Relaxed structures from a DFT study of S on As's site at the Ga core of the perfect 60° dislocation in GaAs (F-43m)

They can include metastable forms and reference structures, such as a clean host or a free molecule. Learned potentials proposed many of the starting structures, and made any amorphous part.

The defect in the dipole's cell (As287Ga288S, charge +1), relaxed in r2SCAN:
576
Lattice="18.9511 -19.7375 -0.8986 22.6495 19.7375 0.508 0 0 16.0337" pbc="T T T"
As 24.819 -0.399 -0.22
As 23.028 -3.69 0.015
Ga 18.337 -2.88 0
Ga 25.34 -2.862 0.022
Ga 23.19 -6.163 0.143
As 16.102 -3.755 0.086
As 20.646 -16.86 0.21
Ga 23.027 -16.026 0.207
As 23.191 -13.559 0.237
As 25.608 -10.276 0.232
Ga 20.933 -9.447 0.223
As 20.882 -6.983 0.164
As 27.959 -6.923 0.21
Ga 16.27 -6.195 0.223
As 30.341 -3.438 0.194
Ga 16.125 -16.032 0.268
As 16.278 -13.578 0.327
Ga 25.555 -12.769 0.253
Ga 18.584 -12.737 0.266
As 18.628 -10.281 0.267
Ga 27.953 -9.445 0.273
Ga 30.3 -6.001 0.275
Ga 14.07 -9.481 0.385
As 14.013 -7.059 0.39
Ga 11.647 -3.021 0.415
As 11.139 -0.646 0.382
As 11.783 -10.29 0.51
Ga 32.883 -2.741 0.498
Ga 9.476 -6.369 0.621
As 7.163 -7.049 0.725
As 9.472 -3.988 0.745
As 40.428 -0.436 0.665
As 33.509 -0.32 0.741
Ga 35.923 0.449 0.696
As 36.459 2.871 0.838
Ga 5.171 -2.856 0.876
Ga 1.2 0.443 1.048
Ga 32.116 3.969 0.988
Ga 34.443 7.043 0.958
As 5.708 -0.44 1.074
Ga 8.134 0.33 1.067
As 8.824 2.742 1.139
As 29.87 3.091 1.138
As 32.124 6.356 1.058
Ga 27.569 7.085 1.248
Ga 29.817 10.283 1.164
Ga 11.358 3.449 1.266
As 11.316 6.001 1.251
As 25.324 6.188 1.334
Ga 13.65 6.923 1.328
As 13.657 9.445 1.276
As 27.523 9.499 1.256
Ga 16 10.272 1.35
Ga 25.332 13.591 1.341
Ga 25.428 3.754 1.431
As 18.402 6.155 1.408
Ga 20.703 6.99 1.405
As 20.667 9.448 1.377
Ga 22.97 10.286 1.353
As 23.027 12.74 1.382
As 16.063 12.761 1.356
Ga 18.423 13.558 1.398
As 25.503 16.041 1.42
As 14.448 -0.544 1.546
As 16.253 2.835 1.463
As 23.21 2.85 1.485
Ga 18.552 3.69 1.493
As 18.622 16.022 1.46
Ga 20.998 16.865 1.467
Ga 16.675 0.386 1.67
As 21.359 -0.442 1.754
As 28.281 -0.366 1.798
Ga 23.611 0.415 1.756
As 19.522 -3.716 2.026
Ga 21.796 -2.883 1.992
As 26.606 -3.659 2.071
Ga 14.935 -2.929 2.073
Ga 28.956 -2.802 2.131
Ga 30.281 0.892 2.079
Ga 19.538 -16.021 2.222
Ga 22.041 -12.734 2.241
As 22.094 -10.268 2.23
Ga 24.424 -9.456 2.226
As 17.423 -7.013 2.227
As 24.39 -6.977 2.164
Ga 19.701 -6.171 2.161
Ga 26.717 -6.145 2.19
As 17.2 -16.882 2.259
As 19.711 -13.563 2.263
Ga 15.183 -12.727 2.344
As 29.119 -10.32 2.296
Ga 17.486 -9.459 2.276
As 31.476 -6.888 2.311
As 15.2 -10.294 2.374
Ga 12.873 -6.265 2.412
As 12.752 -3.853 2.399
Ga 10.643 -9.518 2.539
Ga 33.854 -6.124 2.456
As 34.016 -3.638 2.509
As 10.616 -7.121 2.598
Ga 36.454 -2.861 2.571
As 36.972 -0.431 2.689
Ga 39.356 0.422 2.679
Ga 6.076 -6.207 2.754
Ga 8.462 -3.095 2.792
Ga 32.588 0.736 2.786
As 6.159 -3.776 2.855
Ga 35.453 3.795 2.856
As 35.538 6.214 2.942
As 2.271 -0.415 3.047
As 33.153 3.096 2.968
As 9.048 -0.728 3.093
Ga 4.65 0.436 3.076
As 5.206 2.863 3.107
Ga 7.655 3.618 3.138
Ga 31.001 7.122 3.089
As 30.967 9.52 3.146
Ga 28.765 3.914 3.172
As 7.761 6.111 3.163
As 28.721 6.316 3.23
Ga 10.139 6.887 3.235
As 12.67 2.704 3.309
As 24.117 9.449 3.342
Ga 12.487 10.316 3.261
Ga 26.395 10.308 3.279
As 26.426 12.742 3.327
Ga 13.149 0.234 3.429
As 26.609 2.906 3.407
Ga 14.988 3.637 3.424
As 14.878 6.123 3.356
As 21.881 6.162 3.41
Ga 17.203 6.969 3.399
Ga 24.16 6.999 3.361
As 17.178 9.446 3.363
Ga 19.505 10.267 3.382
As 19.571 12.731 3.4
Ga 21.9 13.566 3.396
Ga 24.433 16.89 3.44
As 19.773 2.858 3.516
Ga 22.045 3.711 3.493
As 22.097 16.023 3.461
As 17.899 -0.446 3.722
Ga 20.156 0.411 3.719
Ga 27.038 0.486 3.741
As 24.82 -0.438 3.791
As 23.015 -3.711 4.025
Ga 18.338 -2.88 4.009
Ga 25.32 -2.879 4.032
As 16.103 -3.754 4.094
As 20.645 -16.86 4.219
Ga 23.026 -16.026 4.215
As 23.19 -13.559 4.245
As 25.607 -10.276 4.241
Ga 20.929 -9.454 4.232
As 20.875 -6.993 4.173
As 27.958 -6.923 4.219
Ga 16.271 -6.194 4.232
Ga 23.181 -6.177 4.153
As 30.339 -3.439 4.207
Ga 16.119 -16.033 4.274
As 16.275 -13.58 4.334
Ga 25.554 -12.768 4.261
Ga 18.581 -12.741 4.274
As 18.624 -10.285 4.275
Ga 27.953 -9.445 4.281
Ga 30.3 -5.999 4.285
Ga 14.073 -9.478 4.394
As 14.015 -7.057 4.398
Ga 11.647 -3.02 4.424
As 11.139 -0.645 4.39
As 11.788 -10.286 4.52
Ga 32.88 -2.739 4.505
Ga 9.477 -6.368 4.63
As 7.164 -7.047 4.734
As 40.427 -0.436 4.674
As 33.502 -0.317 4.749
Ga 35.916 0.449 4.704
As 9.473 -3.986 4.753
As 36.451 2.872 4.841
Ga 5.171 -2.857 4.884
Ga 32.135 3.975 5.016
Ga 34.448 7.047 4.969
As 5.708 -0.44 5.082
Ga 8.134 0.33 5.075
Ga 1.199 0.443 5.057
As 8.825 2.742 5.148
As 32.133 6.362 5.069
As 29.901 3.107 5.151
Ga 29.817 10.285 5.173
Ga 11.36 3.449 5.275
As 11.316 6.001 5.26
Ga 13.65 6.922 5.337
Ga 27.564 7.082 5.252
As 13.657 9.445 5.286
As 27.525 9.499 5.266
Ga 25.332 13.59 5.348
Ga 25.436 3.747 5.415
As 18.405 6.154 5.415
As 25.317 6.189 5.36
Ga 20.708 6.986 5.412
As 20.669 9.445 5.384
Ga 16 10.272 5.359
Ga 22.974 10.278 5.356
As 23.029 12.735 5.387
As 16.063 12.761 5.365
Ga 18.423 13.558 5.407
As 25.504 16.04 5.428
As 16.257 2.835 5.47
As 23.209 2.858 5.511
Ga 18.558 3.689 5.498
As 18.621 16.022 5.469
Ga 20.997 16.865 5.476
As 14.448 -0.544 5.554
Ga 16.675 0.387 5.679
Ga 23.613 0.419 5.749
As 21.361 -0.443 5.762
As 28.274 -0.359 5.79
As 19.52 -3.718 6.035
Ga 21.794 -2.885 5.999
As 26.604 -3.661 6.078
Ga 14.935 -2.929 6.081
Ga 28.947 -2.779 6.136
Ga 30.271 0.9 6.08
Ga 19.535 -16.022 6.23
Ga 22.04 -12.736 6.25
As 22.093 -10.27 6.238
Ga 24.423 -9.457 6.235
As 17.422 -7.014 6.236
As 24.389 -6.98 6.172
Ga 19.7 -6.173 6.169
Ga 26.715 -6.143 6.198
As 17.194 -16.881 6.267
As 19.709 -13.564 6.271
As 29.118 -10.32 6.304
Ga 17.486 -9.46 6.285
As 31.476 -6.887 6.321
Ga 15.184 -12.727 6.354
As 15.201 -10.294 6.383
Ga 12.874 -6.264 6.42
As 12.753 -3.852 6.407
Ga 10.644 -9.517 6.547
Ga 33.853 -6.121 6.464
As 34.014 -3.635 6.517
As 10.616 -7.121 6.606
Ga 36.452 -2.86 6.579
As 36.968 -0.429 6.697
Ga 39.353 0.423 6.686
Ga 6.076 -6.204 6.762
Ga 8.463 -3.094 6.8
Ga 32.575 0.734 6.797
As 6.16 -3.775 6.863
Ga 35.463 3.793 6.87
As 33.17 3.089 6.987
As 35.541 6.214 6.951
As 9.049 -0.727 7.102
As 2.271 -0.415 7.054
Ga 4.65 0.436 7.084
As 5.206 2.863 7.115
Ga 7.655 3.619 7.146
Ga 31 7.123 7.096
Ga 28.759 3.909 7.171
As 7.76 6.111 7.171
As 28.721 6.314 7.234
Ga 10.139 6.887 7.243
As 30.968 9.521 7.154
As 12.674 2.705 7.318
Ga 12.486 10.317 7.269
Ga 26.395 10.311 7.286
As 26.427 12.744 7.336
Ga 13.151 0.235 7.438
As 26.597 2.916 7.429
Ga 14.994 3.638 7.433
As 14.88 6.124 7.365
As 21.882 6.163 7.42
Ga 17.205 6.968 7.407
Ga 24.157 7.012 7.367
As 17.18 9.445 7.371
As 24.115 9.458 7.355
Ga 19.508 10.266 7.389
As 19.571 12.73 7.407
Ga 21.902 13.563 7.402
Ga 24.434 16.89 7.448
As 19.767 2.858 7.53
Ga 22.035 3.709 7.5
As 22.098 16.021 7.468
As 17.899 -0.446 7.731
Ga 20.156 0.41 7.724
Ga 27.038 0.499 7.737
As 24.822 -0.435 7.792
As 23.015 -3.711 8.032
Ga 18.337 -2.881 8.017
Ga 25.318 -2.875 8.035
As 16.102 -3.754 8.103
As 20.644 -16.86 8.226
Ga 23.026 -16.026 8.223
As 25.607 -10.276 8.249
Ga 20.929 -9.454 8.24
As 20.875 -6.993 8.181
As 27.958 -6.922 8.226
Ga 16.271 -6.194 8.241
Ga 23.18 -6.176 8.16
As 30.335 -3.433 8.211
Ga 16.121 -16.034 8.287
As 16.276 -13.58 8.344
As 23.19 -13.559 8.253
Ga 25.554 -12.769 8.269
Ga 18.581 -12.741 8.283
As 18.624 -10.285 8.284
Ga 27.953 -9.444 8.29
Ga 30.298 -5.994 8.293
Ga 14.073 -9.479 8.403
As 14.015 -7.057 8.407
Ga 11.648 -3.019 8.433
As 11.14 -0.645 8.398
As 11.788 -10.286 8.528
Ga 32.876 -2.737 8.514
Ga 9.478 -6.367 8.638
As 7.164 -7.046 8.742
As 40.427 -0.436 8.68
Ga 35.915 0.449 8.713
As 9.473 -3.986 8.762
As 33.501 -0.316 8.757
Ga 5.171 -2.856 8.893
As 36.454 2.871 8.858
Ga 32.138 3.974 9.023
Ga 34.448 7.047 8.977
As 5.708 -0.44 9.09
Ga 8.134 0.33 9.084
Ga 1.199 0.442 9.064
As 32.134 6.361 9.075
As 8.825 2.743 9.156
As 29.904 3.106 9.154
Ga 29.818 10.286 9.179
Ga 11.359 3.45 9.283
As 11.316 6.002 9.268
Ga 13.65 6.924 9.345
Ga 27.564 7.084 9.252
As 13.656 9.447 9.295
As 27.525 9.501 9.273
Ga 25.436 3.753 9.428
As 18.406 6.154 9.426
As 25.316 6.194 9.366
Ga 20.708 6.987 9.418
As 20.669 9.446 9.394
Ga 16 10.273 9.366
Ga 22.973 10.283 9.366
As 23.029 12.738 9.397
As 16.063 12.762 9.372
Ga 18.423 13.559 9.414
Ga 25.332 13.591 9.357
As 25.504 16.041 9.437
As 16.261 2.836 9.483
As 23.211 2.859 9.521
Ga 18.562 3.689 9.512
As 18.621 16.022 9.476
Ga 20.997 16.864 9.483
As 14.449 -0.543 9.563
Ga 16.677 0.387 9.688
Ga 23.614 0.42 9.747
As 21.362 -0.443 9.769
As 28.271 -0.355 9.795
As 19.52 -3.718 10.043
Ga 21.794 -2.884 10.005
As 26.604 -3.659 10.082
Ga 14.936 -2.929 10.09
Ga 28.946 -2.773 10.143
Ga 30.269 0.901 10.087
Ga 19.539 -16.022 10.239
As 22.094 -10.269 10.247
Ga 24.424 -9.456 10.243
As 17.422 -7.014 10.245
As 24.389 -6.979 10.18
Ga 19.7 -6.173 10.177
Ga 26.715 -6.141 10.206
As 17.2 -16.883 10.276
As 19.711 -13.564 10.28
Ga 22.041 -12.735 10.258
As 29.118 -10.318 10.313
Ga 17.486 -9.46 10.294
As 31.474 -6.882 10.329
Ga 15.183 -12.728 10.363
As 15.2 -10.295 10.392
Ga 12.875 -6.264 10.429
As 12.753 -3.852 10.416
Ga 33.853 -6.121 10.472
As 34.014 -3.636 10.524
Ga 10.644 -9.517 10.555
As 10.617 -7.12 10.615
Ga 36.452 -2.861 10.587
As 36.971 -0.431 10.704
Ga 39.356 0.422 10.694
Ga 6.076 -6.205 10.771
Ga 8.463 -3.095 10.809
Ga 32.572 0.732 10.805
As 6.16 -3.775 10.872
Ga 35.456 3.793 10.883
As 33.159 3.09 11.002
As 35.539 6.213 10.961
As 9.048 -0.727 11.11
As 2.27 -0.414 11.063
Ga 4.649 0.437 11.093
As 5.206 2.864 11.124
Ga 31.002 7.125 11.1
Ga 7.655 3.619 11.154
Ga 28.768 3.916 11.165
As 7.761 6.112 11.18
As 28.722 6.319 11.238
As 30.968 9.523 11.161
As 12.67 2.704 11.326
Ga 10.139 6.888 11.252
Ga 12.485 10.32 11.278
Ga 26.395 10.312 11.292
As 26.427 12.745 11.345
Ga 13.149 0.234 11.445
As 26.609 2.917 11.449
Ga 14.988 3.637 11.44
As 14.878 6.123 11.372
As 21.882 6.165 11.43
Ga 17.203 6.969 11.414
Ga 24.155 7.015 11.366
As 17.178 9.446 11.379
As 24.115 9.461 11.365
Ga 19.506 10.268 11.396
As 19.571 12.732 11.415
Ga 21.9 13.566 11.411
As 19.782 2.861 11.547
Ga 22.055 3.713 11.512
As 22.097 16.023 11.477
Ga 24.433 16.891 11.457
As 17.902 -0.444 11.74
Ga 20.16 0.413 11.731
Ga 27.035 0.498 11.741
As 24.821 -0.436 11.795
As 23.016 -3.709 12.039
Ga 18.339 -2.879 12.026
Ga 25.32 -2.876 12.04
As 16.103 -3.754 12.112
As 20.646 -16.859 12.235
Ga 23.027 -16.026 12.232
Ga 20.93 -9.453 12.249
As 20.876 -6.992 12.19
As 27.958 -6.92 12.235
Ga 16.271 -6.194 12.25
Ga 23.182 -6.175 12.168
As 30.334 -3.424 12.221
Ga 16.126 -16.033 12.293
As 23.191 -13.558 12.262
Ga 25.555 -12.767 12.278
Ga 18.583 -12.74 12.291
As 18.625 -10.284 12.293
As 25.608 -10.275 12.258
Ga 27.953 -9.442 12.298
Ga 30.297 -5.99 12.303
As 16.277 -13.58 12.352
Ga 14.071 -9.48 12.412
As 14.014 -7.058 12.416
Ga 11.648 -3.02 12.441
As 11.14 -0.645 12.407
As 11.785 -10.289 12.537
Ga 32.878 -2.739 12.522
Ga 9.478 -6.367 12.646
As 40.428 -0.436 12.69
Ga 35.921 0.448 12.72
As 7.164 -7.046 12.751
As 9.473 -3.986 12.771
As 33.507 -0.319 12.761
Ga 5.171 -2.856 12.901
As 36.46 2.871 12.863
Ga 32.123 3.976 13.039
Ga 34.446 7.045 12.987
As 5.708 -0.44 13.099
Ga 8.134 0.33 13.092
Ga 1.2 0.443 13.073
As 32.127 6.361 13.084
As 8.824 2.742 13.164
As 29.878 3.097 13.166
Ga 29.82 10.287 13.187
Ga 11.358 3.449 13.291
As 11.316 6.001 13.276
Ga 27.571 7.093 13.253
As 13.657 9.446 13.301
As 27.526 9.506 13.282
Ga 25.439 3.792 13.408
As 18.403 6.155 13.433
As 25.32 6.219 13.384
Ga 13.65 6.923 13.352
Ga 20.704 6.99 13.426
As 20.667 9.449 13.401
Ga 16 10.273 13.374
Ga 22.97 10.286 13.375
As 23.027 12.74 13.406
As 16.063 12.761 13.38
Ga 18.423 13.559 13.423
Ga 25.332 13.591 13.365
As 25.503 16.042 13.445
As 16.254 2.834 13.488
Ga 18.552 3.69 13.515
As 18.621 16.022 13.484
Ga 20.997 16.865 13.492
As 14.447 -0.546 13.571
As 23.235 2.863 13.554
Ga 16.674 0.385 13.695
Ga 23.621 0.422 13.75
As 21.367 -0.436 13.779
As 28.273 -0.336 13.802
Ga 21.799 -2.878 14.012
As 19.524 -3.713 14.052
As 26.606 -3.654 14.091
Ga 14.933 -2.931 14.098
Ga 30.287 0.899 14.109
Ga 19.539 -16.021 14.248
As 24.391 -6.975 14.189
Ga 19.703 -6.169 14.186
Ga 26.718 -6.141 14.216
Ga 28.948 -2.78 14.163
As 17.201 -16.882 14.285
As 19.712 -13.563 14.288
Ga 22.042 -12.734 14.267
As 22.095 -10.267 14.255
As 29.119 -10.319 14.321
Ga 17.487 -9.458 14.302
Ga 24.425 -9.454 14.252
As 17.425 -7.011 14.254
As 31.476 -6.887 14.334
Ga 15.185 -12.727 14.371
As 15.202 -10.293 14.4
Ga 12.87 -6.269 14.437
As 12.751 -3.856 14.424
Ga 33.854 -6.123 14.481
As 34.016 -3.637 14.532
Ga 10.634 -9.528 14.564
As 10.611 -7.129 14.623
Ga 36.454 -2.861 14.596
As 36.972 -0.431 14.713
Ga 39.357 0.423 14.703
Ga 6.076 -6.205 14.779
Ga 8.462 -3.095 14.817
Ga 32.595 0.729 14.811
As 6.159 -3.775 14.88
Ga 35.466 3.794 14.887
As 33.17 3.088 15.001
As 35.541 6.214 14.968
As 9.049 -0.727 15.118
As 2.271 -0.415 15.072
Ga 4.65 0.437 15.101
As 5.206 2.863 15.132
Ga 30.987 7.101 15.112
Ga 7.655 3.619 15.163
Ga 28.753 3.89 15.186
As 7.761 6.111 15.188
As 30.955 9.504 15.17
As 12.67 2.704 15.334
As 28.689 6.294 15.251
Ga 10.139 6.887 15.26
Ga 12.486 10.317 15.285
Ga 26.395 10.312 15.303
S 26.591 2.931 15.438
Ga 14.988 3.637 15.449
As 14.878 6.123 15.38
As 21.876 6.168 15.437
Ga 17.202 6.969 15.423
Ga 24.146 7.023 15.386
As 17.178 9.446 15.388
As 24.112 9.466 15.374
Ga 19.505 10.268 15.406
As 19.571 12.732 15.424
As 26.426 12.745 15.353
Ga 21.9 13.566 15.42
Ga 13.149 0.234 15.454
As 19.762 2.857 15.546
Ga 22.024 3.718 15.517
As 22.097 16.023 15.486
Ga 24.433 16.89 15.465
As 17.9 -0.446 15.748
Ga 20.157 0.412 15.74
Ga 27.062 0.433 15.778
